Relaxed crystal structures

Nd2O2S (P-3m1), relaxed in r2SCAN:
{"group": "P-3m1", "cell": {"a": 3.971, "c": 6.837}, "sites": [["Nd", "2d", "1/3", "2/3", 0.2808], ["O", "2d", "1/3", "2/3", 0.6289], ["S", "1a", 0, 0, 0]]}

Er2O2S (P-3m1), relaxed in r2SCAN:
{"group": "P-3m1", "cell": {"a": 3.738, "c": 6.521}, "sites": [["Er", "2d", "1/3", "2/3", 0.2836], ["O", "2d", "1/3", "2/3", 0.629], ["S", "1a", 0, 0, 0]]}

Dy2O2S (P-3m1), relaxed in r2SCAN:
{"group": "P-3m1", "cell": {"a": 3.785, "c": 6.582}, "sites": [["Dy", "2d", "1/3", "2/3", 0.2831], ["O", "2d", "1/3", "2/3", 0.6289], ["S", "1a", 0, 0, 0]]}
